Relaxed crystal structures

Ca2CdSbP (Cmc21), relaxed in r2SCAN:
{"group": "Cmc2_1", "cell": {"a": 4.391, "b": 17.28, "c": 6.944}, "sites": [["Ca", "4a", 0, 0.0219, 0], ["Ca", "4a", 0, 0.186, 0.2925], ["Cd", "4a", 0, 0.4031, 0.1567], ["Sb", "4a", 0, 0.1806, 0.7908], ["P", "4a", 0, 0.4418, 0.7847]]}
